Relaxed point defects in ZnWO4 (P2/c)

Each is one defect in a periodic cell, named by the atoms that it adds and removes. Nearby atoms may have rearranged, and its site needn't be the most stable one. Unless it was free, the lattice is the bulk crystal's, which may come from another functional.

O in place of one W atom (O65W15Zn16, charge -4), loosely relaxed in r2SCAN:
96
Lattice="9.3495 -5.7251 0.0041 -9.3495 -5.7251 -0.0041 0.1003 -5.7251 -9.8241" pbc="T T T"
O 1.316 -15.057 -9.524
O -3.27 -14.92 -9.518
O -3.214 -9.217 -9.51
O 1.409 -9.131 -9.5
O -3.43 -12.168 -9.352
O 1.455 -11.748 -9.362
O 5.898 -12.176 -9.342
O 1.214 -6.429 -9.334
W -2.263 -13.289 -8.577
Zn -4.58 -10.431 -8.648
Zn 0.116 -10.414 -8.559
Zn 4.734 -10.436 -8.642
W -2.25 -7.562 -8.611
W 2.425 -7.521 -8.592
Zn 0.071 -16.16 -8.524
O 2.335 -12.544 -8.491
O -5.714 -12.156 -7.853
O -1.061 -12.185 -7.839
O 3.356 -11.727 -7.806
O -1.079 -6.449 -7.833
O -1.301 -14.947 -7.681
O -5.843 -9.342 -7.656
O -1.239 -9.193 -7.676
O 3.451 -9.135 -7.695
O -3.308 -7.981 -7.066
O 1.386 -8.028 -7.087
O 6.043 -7.972 -7.033
O -3.426 -10.751 -6.886
O 5.841 -10.76 -6.885
O 1.203 -5.159 -6.885
O 1.114 -10.75 -6.816
O 1.21 -13.95 -6.748
W -7.006 -9.551 -6.317
Zn -4.774 -6.789 -6.276
W 2.425 -9.695 -6.2
Zn 0.107 -12.507 -6.149
W -2.273 -9.625 -6.112
W 7.021 -9.643 -6.115
Zn 0.136 -6.767 -6.118
Zn 4.616 -6.615 -6.082
O 3.599 -10.776 -5.374
O -1.118 -5.013 -5.381
O -5.803 -10.723 -5.343
O -1.094 -10.729 -5.345
O 3.411 -8.023 -5.28
O -5.941 -8.001 -5.237
O -1.273 -7.96 -5.239
O 8.05 -7.998 -5.225
O 1.361 -9.206 -4.694
O -3.307 -9.19 -4.586
O 6.015 -9.218 -4.571
O -3.493 -6.438 -4.451
O 1.161 -12.196 -4.408
O 1.175 -6.532 -4.4
O 5.867 -6.447 -4.435
O 1.446 -3.537 -4.426
Zn -4.755 -10.412 -3.722
W 2.425 -7.654 -3.674
W -7.025 -7.645 -3.702
W 7.05 -7.552 -3.678
W -2.301 -7.521 -3.682
Zn 0.119 -4.785 -3.706
Zn 4.626 -10.503 -3.648
Zn 0.165 -10.405 -3.642
O -5.779 -6.523 -2.969
O 3.583 -6.474 -2.963
O -1.12 -12.17 -2.924
O 3.31 -9.252 -2.911
O -1.11 -6.43 -2.924
O -1.296 -9.19 -2.781
O -1.268 -3.491 -2.788
O -5.943 -9.187 -2.682
O -3.327 -7.957 -2.129
O 1.327 -8 -2.139
O 6.04 -7.997 -2.132
O 1.341 -2.28 -2.085
O 1.2 -10.708 -2.011
O -3.486 -5.015 -1.985
O 1.157 -5.039 -1.971
O 5.836 -5.003 -2.016
W -2.331 -9.625 -1.254
Zn 0.131 -0.875 -1.274
Zn 4.636 -6.783 -1.222
Zn -4.738 -6.743 -1.247
W -2.28 -3.914 -1.245
W 2.336 -3.94 -1.183
Zn 0.178 -6.806 -1.066
W 2.392 -9.522 -1.033
O 3.485 -8.165 -0.576
O -1.181 -10.751 -0.477
O -5.804 -5.122 -0.475
O -1.102 -5.031 -0.479
O 3.616 -5.019 -0.549
O -1.303 -7.981 -0.301
O 3.368 -2.284 -0.28
O -1.304 -2.243 -0.325

O in place of one W atom (O65W15Zn16, charge -6), loosely relaxed in r2SCAN:
96
Lattice="9.3495 -5.7251 0.0041 -9.3495 -5.7251 -0.0041 0.1003 -5.7251 -9.8241" pbc="T T T"
O 1.296 -15.059 -9.529
O -3.241 -14.899 -9.518
O -3.281 -9.166 -9.505
O -3.425 -12.182 -9.378
O 1.297 -9.027 -9.411
O 5.895 -12.151 -9.314
O 1.194 -6.388 -9.312
Zn -4.57 -10.476 -8.683
W -2.217 -13.271 -8.602
Zn 0.116 -10.479 -8.571
Zn 4.777 -10.387 -8.629
W -2.274 -7.562 -8.6
W 2.409 -7.511 -8.6
Zn 0.065 -16.168 -8.522
O 3.041 -12.509 -8.422
O -5.689 -12.16 -7.867
O -1.011 -12.158 -7.876
O -1.078 -6.453 -7.825
O -1.241 -14.885 -7.691
O -5.797 -9.396 -7.667
O -1.241 -9.207 -7.681
O 3.484 -9.104 -7.725
O 3.67 -11.638 -7.518
O 1.423 -8.031 -7.063
O 6.087 -7.93 -7.05
O -3.287 -8.002 -7.036
O -3.402 -10.774 -6.901
O 1.179 -10.813 -6.877
O 5.96 -10.699 -6.877
O 1.203 -5.119 -6.884
O 1.308 -13.875 -6.844
W -6.98 -9.513 -6.344
W 2.502 -9.751 -6.244
Zn 0.147 -6.781 -6.16
Zn 0.202 -12.504 -6.114
W -2.26 -9.647 -6.119
W 7.067 -9.564 -6.105
Zn -4.679 -6.828 -6.109
Zn 4.595 -6.6 -6.089
O -5.811 -10.738 -5.352
O -1.063 -10.737 -5.354
O -1.09 -4.991 -5.389
O 3.653 -10.738 -5.28
O 3.444 -8.047 -5.284
O -1.268 -13.655 -5.206
O -5.91 -8.056 -5.184
O -1.263 -7.975 -5.237
O 1.384 -9.271 -4.729
O -3.299 -9.212 -4.589
O 6.031 -9.171 -4.573
O 1.166 -6.603 -4.462
O 5.855 -6.406 -4.453
O 1.408 -3.502 -4.524
O -3.467 -6.448 -4.447
O 1.187 -12.263 -4.34
Zn 0.062 -4.723 -3.82
Zn 0.229 -10.472 -3.668
Zn -4.861 -10.422 -3.676
W 2.408 -7.702 -3.71
W -2.289 -7.561 -3.685
W 7.021 -7.505 -3.667
Zn 4.618 -10.507 -3.602
W -7.005 -7.763 -3.612
O 3.558 -6.527 -2.963
O -1.141 -12.139 -2.902
O 3.279 -9.286 -2.906
O -5.769 -6.569 -2.948
O -1.119 -6.452 -2.916
O -1.288 -9.208 -2.79
O -1.323 -3.456 -2.791
O -6.032 -9.25 -2.641
O 1.209 -5.024 -2.341
O 1.296 -8.062 -2.179
O -3.336 -7.969 -2.137
O 5.982 -7.918 -2.137
O 1.174 -10.764 -1.994
O -3.552 -4.983 -2.006
O 5.831 -4.992 -2.015
O 1.273 -2.368 -2.038
W -2.327 -9.631 -1.261
W -2.364 -3.86 -1.264
Zn 0.121 -0.924 -1.257
Zn -4.789 -6.826 -1.227
Zn 0.148 -6.767 -1.228
Zn 4.507 -6.731 -1.125
W 2.362 -9.556 -1.041
W 2.108 -4.141 -1.048
O 3.463 -8.219 -0.6
O -1.191 -10.755 -0.464
O -5.831 -5.164 -0.485
O -1.285 -5.003 -0.477
O 3.632 -4.981 -0.518
O -1.292 -7.968 -0.338
O 3.288 -2.336 -0.28
O -1.345 -2.221 -0.329
O 1.173 -5.617 -0.08

O in place of one W atom (O65W15Zn16, charge +1, atomic moments summing to 2.5 μB), loosely relaxed in r2SCAN:
96
Lattice="9.3495 -5.7251 0.0041 -9.3495 -5.7251 -0.0041 0.1003 -5.7251 -9.8241" pbc="T T T"
O 1.293 -15.137 -9.546
O -3.248 -14.901 -9.504
O -3.266 -9.188 -9.526
O 1.429 -9.242 -9.48
O -3.462 -12.162 -9.367
O 1.209 -6.482 -9.358
O 5.859 -12.174 -9.297
O 1.247 -12.277 -9.074
W -2.262 -13.241 -8.585
Zn -4.572 -10.462 -8.641
Zn 4.8 -10.386 -8.587
Zn 0.043 -10.337 -8.559
W -2.25 -7.553 -8.592
W 2.408 -7.56 -8.595
Zn 0.01 -16.211 -8.505
O 1.925 -13.094 -8.336
O -5.742 -12.179 -7.865
O -1.117 -12.08 -7.843
O 3.735 -11.978 -7.751
O -1.074 -6.429 -7.834
O -1.235 -14.867 -7.673
O -1.269 -9.161 -7.675
O 3.44 -9.182 -7.662
O -5.821 -9.294 -7.626
O 1.29 -13.541 -7.199
O -3.28 -7.997 -7.033
O 1.387 -7.98 -7.028
O 6.066 -7.964 -7.048
O -3.458 -10.754 -6.878
O 1.207 -10.723 -6.885
O 5.92 -10.715 -6.887
O 1.22 -4.963 -6.876
W -6.803 -9.659 -6.187
Zn -0.058 -12.341 -6.11
W -2.316 -9.611 -6.126
W 2.409 -9.62 -6.136
W 7.099 -9.616 -6.119
Zn -4.597 -6.816 -6.111
Zn 0.079 -6.72 -6.114
Zn 4.747 -6.744 -6.149
O -5.753 -10.838 -5.356
O -1.087 -10.697 -5.371
O 3.596 -10.741 -5.406
O -1.069 -5.016 -5.387
O -5.976 -8.008 -5.279
O -1.263 -7.971 -5.212
O 3.408 -7.966 -5.228
O 8.088 -7.968 -5.227
O -7.972 -9.166 -4.625
O -3.324 -9.176 -4.586
O 6.053 -9.186 -4.582
O 1.163 -12.156 -4.479
O 1.407 -9.189 -4.54
O -3.49 -6.422 -4.448
O 1.178 -6.432 -4.385
O 5.867 -6.421 -4.421
Zn 4.754 -10.492 -3.702
Zn -4.629 -10.421 -3.674
Zn 0.016 -10.405 -3.687
W -7.058 -7.579 -3.71
W -2.289 -7.524 -3.678
W 2.404 -7.531 -3.694
W 7.048 -7.542 -3.677
Zn 0.09 -4.653 -3.696
O -5.796 -6.495 -2.992
O -1.114 -12.152 -2.935
O -1.106 -6.407 -2.938
O 3.593 -6.44 -2.942
O 3.385 -9.255 -2.843
O -5.988 -9.24 -2.77
O -1.273 -9.157 -2.76
O -1.275 -3.474 -2.764
O 1.151 -10.81 -2.072
O -3.321 -7.968 -2.137
O 6.043 -7.993 -2.132
O 1.319 -2.295 -2.146
O 1.43 -7.987 -2.041
O -3.494 -5.032 -1.981
O 5.848 -4.997 -1.974
O 1.151 -5.087 -1.906
Zn -4.712 -6.771 -1.262
Zn -0.012 -6.773 -1.271
W -2.307 -9.608 -1.22
Zn 4.789 -6.66 -1.247
W -2.306 -3.924 -1.234
W 2.368 -3.946 -1.217
Zn 0.002 -1.026 -1.244
W 2.207 -9.698 -1.123
O 3.519 -8.161 -0.766
O -1.16 -10.754 -0.478
O 3.55 -5.062 -0.471
O -5.832 -5.044 -0.49
O -1.109 -5.026 -0.456
O -1.294 -7.962 -0.303
O -1.324 -2.252 -0.303
O 3.339 -2.295 -0.317

O in place of one W atom (O65W15Zn16, charge -1, atomic moments summing to 0.8 μB), loosely relaxed in r2SCAN:
96
Lattice="9.3495 -5.7251 0.0041 -9.3495 -5.7251 -0.0041 0.1003 -5.7251 -9.8241" pbc="T T T"
O 1.355 -15.061 -9.529
O -3.247 -14.886 -9.518
O -3.227 -9.201 -9.501
O 1.412 -9.203 -9.496
O -3.418 -12.149 -9.339
O 5.863 -12.15 -9.329
O 1.215 -6.469 -9.347
O 1.512 -12.026 -9.239
W -2.23 -13.262 -8.582
O 2.423 -12.762 -8.572
Zn -4.565 -10.454 -8.649
Zn 4.761 -10.367 -8.641
W 2.418 -7.555 -8.59
W -2.277 -7.535 -8.604
Zn 0.059 -16.17 -8.535
Zn 0.076 -10.371 -8.534
O -1.019 -12.15 -7.857
O 3.354 -12.02 -7.92
O -5.726 -12.193 -7.841
O -1.087 -6.421 -7.848
O -1.278 -14.922 -7.683
O -5.856 -9.335 -7.66
O -1.258 -9.159 -7.667
O 3.429 -9.197 -7.679
O -3.314 -7.969 -7.053
O 1.383 -8.012 -7.054
O 6.067 -7.96 -7.046
O -3.451 -10.742 -6.881
O 5.823 -10.74 -6.905
O 1.22 -5.112 -6.891
O 1.275 -13.848 -6.752
O 1.172 -10.733 -6.848
W -6.907 -9.648 -6.264
Zn 0.052 -12.456 -6.113
W -2.288 -9.615 -6.122
W 2.408 -9.645 -6.134
W 7.027 -9.636 -6.133
Zn -4.658 -6.787 -6.143
Zn 0.089 -6.741 -6.136
Zn 4.682 -6.697 -6.106
O 3.59 -10.787 -5.413
O -1.094 -10.719 -5.369
O -1.125 -5.015 -5.404
O -5.773 -10.764 -5.338
O -5.922 -8.015 -5.225
O -1.279 -7.956 -5.23
O 3.396 -8.006 -5.229
O 8.052 -7.99 -5.227
O -7.976 -9.202 -4.58
O -3.312 -9.17 -4.585
O 1.372 -9.205 -4.595
O 6.018 -9.203 -4.584
O 1.177 -12.172 -4.415
O 1.166 -6.464 -4.402
O -3.5 -6.411 -4.437
O 5.86 -6.432 -4.424
Zn -4.688 -10.416 -3.711
Zn 0.075 -10.422 -3.654
W -6.986 -7.584 -3.708
W 2.373 -7.58 -3.653
W -2.306 -7.513 -3.683
W 7.044 -7.546 -3.678
Zn 0.072 -4.698 -3.713
Zn 4.671 -10.435 -3.647
O -5.774 -6.472 -2.958
O -1.119 -12.158 -2.935
O -1.111 -6.407 -2.935
O 3.564 -6.446 -2.945
O -5.98 -9.207 -2.76
O -1.295 -9.169 -2.778
O 3.374 -9.203 -2.778
O -1.277 -3.478 -2.773
O -3.328 -7.955 -2.133
O 1.313 -8.017 -2.136
O 6.042 -7.99 -2.127
O 1.343 -2.286 -2.126
O 1.163 -10.77 -2.027
O -3.483 -5.017 -1.958
O 5.836 -4.992 -1.992
O 1.151 -5.069 -1.937
Zn 4.693 -6.725 -1.25
Zn 0.052 -0.98 -1.253
W -2.318 -9.615 -1.241
Zn -4.699 -6.751 -1.222
Zn 0.036 -6.788 -1.237
W -2.285 -3.914 -1.223
W 2.334 -3.924 -1.22
W 2.299 -9.66 -1.103
O 3.483 -8.14 -0.632
O -1.155 -10.742 -0.481
O -5.831 -5.122 -0.47
O -1.082 -5.019 -0.454
O 3.571 -5.012 -0.505
O -1.291 -7.97 -0.31
O 3.355 -2.293 -0.299
O -1.325 -2.24 -0.311

O in place of one W atom (O65W15Zn16, charge -3, atomic moments summing to 0.9 μB), loosely relaxed in r2SCAN:
96
Lattice="9.3495 -5.7251 0.0041 -9.3495 -5.7251 -0.0041 0.1003 -5.7251 -9.8241" pbc="T T T"
O 1.329 -15.07 -9.521
O -3.264 -14.895 -9.517
O -3.204 -9.21 -9.51
O 1.42 -9.184 -9.489
O -3.424 -12.156 -9.351
O 5.881 -12.161 -9.327
O 1.491 -11.951 -9.273
O 1.214 -6.451 -9.331
Zn -4.573 -10.427 -8.656
W -2.261 -13.27 -8.572
O 2.411 -12.708 -8.582
Zn 0.098 -10.39 -8.553
Zn 4.746 -10.385 -8.632
W -2.247 -7.546 -8.615
W 2.421 -7.537 -8.591
Zn 0.064 -16.157 -8.52
O -5.721 -12.177 -7.854
O -1.037 -12.166 -7.853
O 3.358 -11.963 -7.924
O -1.083 -6.433 -7.835
O -1.306 -14.936 -7.676
O -5.841 -9.34 -7.663
O -1.242 -9.173 -7.672
O 3.423 -9.186 -7.695
O -3.301 -7.979 -7.064
O 1.375 -8.013 -7.075
O 6.043 -7.955 -7.036
O 5.814 -10.753 -6.899
O -3.427 -10.744 -6.886
O 1.159 -10.746 -6.862
O 1.187 -5.127 -6.876
O 1.252 -13.898 -6.766
W -6.996 -9.541 -6.322
W 2.388 -9.64 -6.156
Zn -4.689 -6.814 -6.191
Zn 0.088 -12.504 -6.138
W -2.271 -9.621 -6.117
W 7.011 -9.644 -6.119
Zn 0.128 -6.737 -6.108
Zn 4.615 -6.599 -6.085
O 3.572 -10.794 -5.446
O -1.081 -10.725 -5.363
O -1.134 -5.012 -5.382
O -5.799 -10.712 -5.343
O 3.394 -8.003 -5.276
O -5.942 -7.991 -5.235
O -1.276 -7.952 -5.233
O 8.04 -8.006 -5.227
O 1.327 -9.188 -4.67
O -3.301 -9.181 -4.586
O 6.002 -9.216 -4.576
O 1.159 -12.181 -4.416
O 1.172 -6.511 -4.384
O -3.497 -6.428 -4.444
O 5.862 -6.442 -4.426
O 1.442 -3.52 -4.427
Zn 4.618 -10.487 -3.669
Zn -4.736 -10.409 -3.731
W -7.03 -7.626 -3.707
W 2.424 -7.626 -3.654
W -2.302 -7.523 -3.681
W 7.044 -7.549 -3.676
Zn 0.124 -4.761 -3.688
Zn 0.133 -10.41 -3.633
O -5.778 -6.511 -2.978
O -1.121 -12.168 -2.932
O 3.302 -9.245 -2.928
O 3.584 -6.456 -2.941
O -1.108 -6.427 -2.92
O -1.303 -9.182 -2.779
O -1.264 -3.491 -2.783
O -5.933 -9.187 -2.694
O -3.33 -7.951 -2.131
O 1.333 -7.993 -2.129
O 6.048 -8.004 -2.125
O 1.347 -2.274 -2.082
O 1.191 -10.712 -2.018
O -3.475 -5.012 -1.98
O 5.826 -4.998 -1.997
O 1.17 -5.066 -1.912
Zn -4.733 -6.733 -1.254
Zn 0.125 -0.867 -1.27
W -2.334 -9.621 -1.247
Zn 0.087 -6.814 -1.166
Zn 4.651 -6.778 -1.212
W -2.272 -3.918 -1.239
W 2.355 -3.913 -1.204
W 2.387 -9.54 -1.037
O 3.482 -8.168 -0.587
O -1.182 -10.743 -0.473
O -5.793 -5.123 -0.481
O -1.075 -5.027 -0.459
O 3.587 -5.015 -0.498
O -1.306 -7.977 -0.299
O 3.367 -2.285 -0.285
O -1.304 -2.23 -0.323

O in place of one W atom (O65W15Zn16, charge -5, atomic moments summing to 0.9 μB), loosely relaxed in r2SCAN:
96
Lattice="9.3495 -5.7251 0.0041 -9.3495 -5.7251 -0.0041 0.1003 -5.7251 -9.8241" pbc="T T T"
O 1.337 -15.036 -9.536
O -3.245 -14.901 -9.512
O -3.257 -9.189 -9.509
O -3.427 -12.183 -9.377
O 5.944 -12.173 -9.354
O 1.294 -9.024 -9.411
O 1.208 -6.377 -9.31
Zn -4.559 -10.485 -8.683
W -2.226 -13.272 -8.595
O 3.099 -12.671 -8.553
Zn 0.104 -10.485 -8.577
Zn 4.757 -10.355 -8.615
W -2.238 -7.57 -8.615
W 2.406 -7.509 -8.598
Zn 0.083 -16.133 -8.539
O -1.012 -12.171 -7.863
O -5.69 -12.182 -7.847
O -1.068 -6.45 -7.834
O -1.256 -14.901 -7.686
O 3.832 -11.91 -7.702
O -5.779 -9.404 -7.655
O -1.22 -9.224 -7.689
O 3.422 -9.155 -7.689
O 6.071 -7.942 -7.051
O -3.255 -8.019 -7.049
O 1.395 -7.99 -7.047
O -3.396 -10.783 -6.895
O 1.227 -10.799 -6.872
O 5.909 -10.704 -6.882
O 1.193 -5.08 -6.885
O 1.35 -13.825 -6.844
W -6.971 -9.499 -6.337
W 2.404 -9.644 -6.161
Zn 0.176 -12.507 -6.106
W -2.253 -9.65 -6.126
W 7.04 -9.581 -6.113
Zn -4.652 -6.886 -6.082
Zn 0.126 -6.723 -6.142
Zn 4.59 -6.584 -6.065
O -1.046 -10.741 -5.366
O 3.592 -10.74 -5.39
O -1.115 -4.997 -5.39
O -5.818 -10.722 -5.336
O 3.409 -8.011 -5.253
O -5.91 -8.062 -5.163
O -1.261 -7.969 -5.237
O 8.065 -7.954 -5.213
O 1.308 -9.209 -4.687
O -3.293 -9.217 -4.596
O 6.007 -9.183 -4.585
O -3.478 -6.451 -4.456
O 1.396 -3.491 -4.517
O 1.163 -6.556 -4.441
O 5.853 -6.416 -4.45
O 1.18 -12.249 -4.338
Zn 0.044 -4.694 -3.803
Zn 4.587 -10.512 -3.656
Zn -4.843 -10.379 -3.676
W -2.284 -7.556 -3.686
W 2.393 -7.64 -3.659
W 7.023 -7.515 -3.67
Zn 0.171 -10.476 -3.642
W -7.026 -7.748 -3.603
O -5.774 -6.552 -2.968
O -1.141 -12.139 -2.914
O 3.258 -9.28 -2.94
O 3.555 -6.479 -2.935
O -1.122 -6.449 -2.92
O -1.293 -9.198 -2.788
O -1.328 -3.461 -2.806
O -6.048 -9.251 -2.62
O 1.15 -4.993 -2.273
O -3.336 -7.971 -2.139
O 1.307 -8.024 -2.145
O 5.994 -7.928 -2.141
O 1.179 -10.748 -1.995
O -3.565 -4.982 -2.027
O 5.835 -4.99 -2.015
O 1.282 -2.346 -2.023
W -2.329 -9.626 -1.256
W -2.368 -3.882 -1.275
Zn -4.786 -6.831 -1.247
Zn 0.139 -6.747 -1.173
Zn 0.11 -0.918 -1.249
W 2.389 -9.565 -1.053
Zn 4.556 -6.722 -1.148
W 2.121 -4.13 -1.029
O 3.533 -8.246 -0.635
O -1.179 -10.747 -0.471
O -5.829 -5.183 -0.482
O -1.273 -5.032 -0.511
O 3.641 -4.984 -0.502
O -1.296 -7.973 -0.326
O 3.299 -2.342 -0.263
O -1.318 -2.243 -0.338
O 1.217 -5.653 -0.004

Zn in place of one O atom (O63W16Zn17, charge +2), loosely relaxed in r2SCAN:
96
Lattice="9.3495 -5.7251 0.0041 -9.3495 -5.7251 -0.0041 0.1003 -5.7251 -9.8241" pbc="T T T"
O -3.235 -14.887 -9.526
O -3.265 -9.205 -9.504
O 1.44 -9.216 -9.513
O 1.275 -12.273 -9.387
O -3.416 -12.158 -9.369
O 5.904 -12.163 -9.341
O 1.213 -6.458 -9.337
W -2.273 -13.258 -8.561
Zn -4.566 -10.441 -8.564
Zn 0.092 -10.407 -8.575
Zn 4.796 -10.384 -8.594
W -2.31 -7.602 -8.592
W 2.436 -7.559 -8.59
W 2.567 -13.225 -8.546
Zn -0.045 -5.043 -8.439
O -5.733 -12.164 -7.851
O -1.038 -12.166 -7.863
O 3.683 -12.068 -7.809
O -1.107 -6.537 -7.759
O -1.221 -14.928 -7.707
O -5.944 -9.174 -7.744
O -1.269 -9.231 -7.669
O 3.443 -9.184 -7.681
O 1.419 -13.692 -7.095
O 1.396 -8 -7.055
O -3.327 -8.033 -7.048
O 6.08 -7.966 -7.047
O -3.471 -10.787 -6.885
O 1.234 -10.756 -6.897
O 5.91 -10.726 -6.884
O 1.214 -5.011 -6.895
Zn 0.085 -12.468 -6.137
W -2.278 -9.676 -6.127
W -6.966 -9.611 -6.145
W 2.415 -9.635 -6.137
W 7.11 -9.633 -6.126
Zn 0.061 -6.849 -6.092
Zn -4.568 -6.744 -6.101
Zn 4.723 -6.739 -6.122
O -1.08 -10.775 -5.381
O -5.761 -10.723 -5.426
O 3.611 -10.73 -5.381
O -1.064 -5.037 -5.402
O -5.94 -7.968 -5.243
O -1.273 -8.03 -5.22
O 3.397 -7.963 -5.241
O 8.098 -7.98 -5.231
O -7.98 -9.162 -4.621
O -3.304 -9.21 -4.582
O 1.382 -9.182 -4.587
O 6.074 -9.188 -4.595
O 1.205 -12.134 -4.419
O -3.475 -6.44 -4.424
O 1.182 -6.396 -4.447
O 5.867 -6.432 -4.426
Zn 4.788 -10.45 -3.711
Zn -4.659 -10.428 -3.714
Zn 0.058 -10.436 -3.677
W -2.287 -7.568 -3.691
W -6.946 -7.519 -3.683
W 2.363 -7.516 -3.712
W 7.063 -7.536 -3.683
Zn 0.043 -4.649 -3.718
O -1.109 -6.429 -2.971
O -1.098 -12.157 -2.916
O -5.765 -6.402 -2.919
O 3.564 -6.428 -2.945
O -5.943 -9.175 -2.784
O -1.283 -9.208 -2.76
O 3.455 -9.172 -2.818
O -1.285 -3.466 -2.773
O -3.309 -8.006 -2.125
O 1.363 -7.969 -2.139
O 6.028 -7.99 -2.138
O 1.371 -2.248 -2.146
O 5.823 -5.058 -1.986
O -3.508 -5.024 -1.959
O 1.183 -4.98 -2.019
O 1.2 -10.717 -1.945
W -2.373 -9.647 -1.266
W 2.493 -9.646 -1.312
Zn 4.703 -6.745 -1.252
Zn 0.029 -6.523 -1.326
Zn -4.64 -6.769 -1.238
W -2.316 -3.895 -1.237
W 2.383 -3.893 -1.231
Zn 0.024 -1.064 -1.233
O -1.127 -10.696 -0.452
O -1.113 -4.996 -0.471
O 3.554 -5.032 -0.482
O -5.825 -5.026 -0.392
O -1.249 -7.96 -0.331
O 3.37 -8.036 -0.3
O -1.332 -2.261 -0.299
O 3.371 -2.26 -0.316
Zn 0.402 -8.85 -0.023

Zn in place of one O atom (O63W16Zn17, charge +4), loosely relaxed in r2SCAN:
96
Lattice="9.3495 -5.7251 0.0041 -9.3495 -5.7251 -0.0041 0.1003 -5.7251 -9.8241" pbc="T T T"
O -3.322 -9.182 -9.504
O 1.431 -9.168 -9.502
O 6.065 -9.21 -9.487
O 1.294 -12.346 -9.387
O -3.352 -12.214 -9.355
O 5.828 -12.16 -9.335
O 1.205 -6.371 -9.324
W -2.349 -7.574 -8.576
W 2.407 -7.516 -8.589
W -2.152 -13.252 -8.539
Zn 9.204 -10.693 -8.478
Zn -4.556 -10.474 -8.535
Zn 4.74 -10.408 -8.542
Zn 0.086 -10.261 -8.506
W 2.499 -13.218 -8.415
O -5.729 -12.152 -7.858
O -0.996 -12.102 -7.844
O 3.644 -12.052 -7.772
O -6.026 -9.2 -7.759
O -1.163 -6.491 -7.758
O -1.206 -14.925 -7.701
O -1.317 -9.177 -7.658
O 3.441 -9.16 -7.67
O 1.385 -7.98 -7.055
O 1.367 -13.67 -7.031
O -3.361 -8.033 -7.018
O 6.147 -7.96 -7.035
O -3.495 -10.793 -6.871
O 1.238 -10.735 -6.892
O 5.909 -10.729 -6.859
O 1.165 -4.992 -6.913
Zn 4.775 -6.774 -6.151
Zn 0.052 -12.431 -6.098
W -2.321 -9.665 -6.13
W -7.002 -9.648 -6.108
W 2.445 -9.633 -6.139
W 7.105 -9.625 -6.116
Zn -4.574 -6.771 -6.069
Zn 0.053 -6.784 -6.135
O -5.795 -10.759 -5.416
O -1.096 -10.764 -5.418
O 3.625 -10.746 -5.397
O -1.07 -5.025 -5.363
O 3.4 -7.945 -5.27
O -5.954 -7.993 -5.24
O -1.231 -8.023 -5.208
O 8.117 -7.972 -5.195
O -7.986 -9.172 -4.592
O -3.287 -9.213 -4.556
O 6.087 -9.169 -4.589
O 1.424 -9.189 -4.543
O 1.177 -6.36 -4.454
O 1.22 -12.116 -4.396
O -3.426 -6.482 -4.406
O 5.875 -6.431 -4.413
Zn 4.933 -10.564 -3.777
Zn 0.047 -10.511 -3.783
W 2.351 -7.493 -3.781
Zn -4.686 -10.437 -3.744
W -2.214 -7.598 -3.692
W -6.938 -7.521 -3.666
W 7.08 -7.524 -3.666
Zn 0.023 -4.621 -3.677
O -1.074 -12.135 -2.902
O 3.677 -9.266 -2.91
O -1.061 -6.506 -2.876
O 3.564 -6.476 -2.936
O -5.754 -6.405 -2.904
O -1.265 -9.266 -2.758
O -5.946 -9.18 -2.767
O -1.286 -3.439 -2.736
O -3.292 -8.062 -2.101
O 1.495 -8.01 -2.138
O 6.024 -7.982 -2.111
O 1.369 -2.225 -2.138
O -3.425 -5.071 -1.962
O 5.755 -5.098 -2.004
O 1.164 -4.965 -1.989
O 1.29 -10.559 -1.758
W 2.826 -9.63 -1.409
Zn 0.074 -9.053 -1.31
Zn 4.691 -6.718 -1.253
W -2.549 -9.655 -1.223
Zn -4.605 -6.815 -1.201
W -2.34 -3.869 -1.212
W 2.382 -3.884 -1.212
Zn 0.002 -1.104 -1.201
Zn -0.027 -6.374 -1.141
O -1.134 -10.634 -0.492
O -5.637 -5.098 -0.467
O 3.517 -5.058 -0.465
O -1.116 -4.902 -0.375
O -1.195 -7.974 -0.3
O 3.354 -2.257 -0.304
O -1.364 -2.215 -0.259
O 3.205 -8.193 -0.249
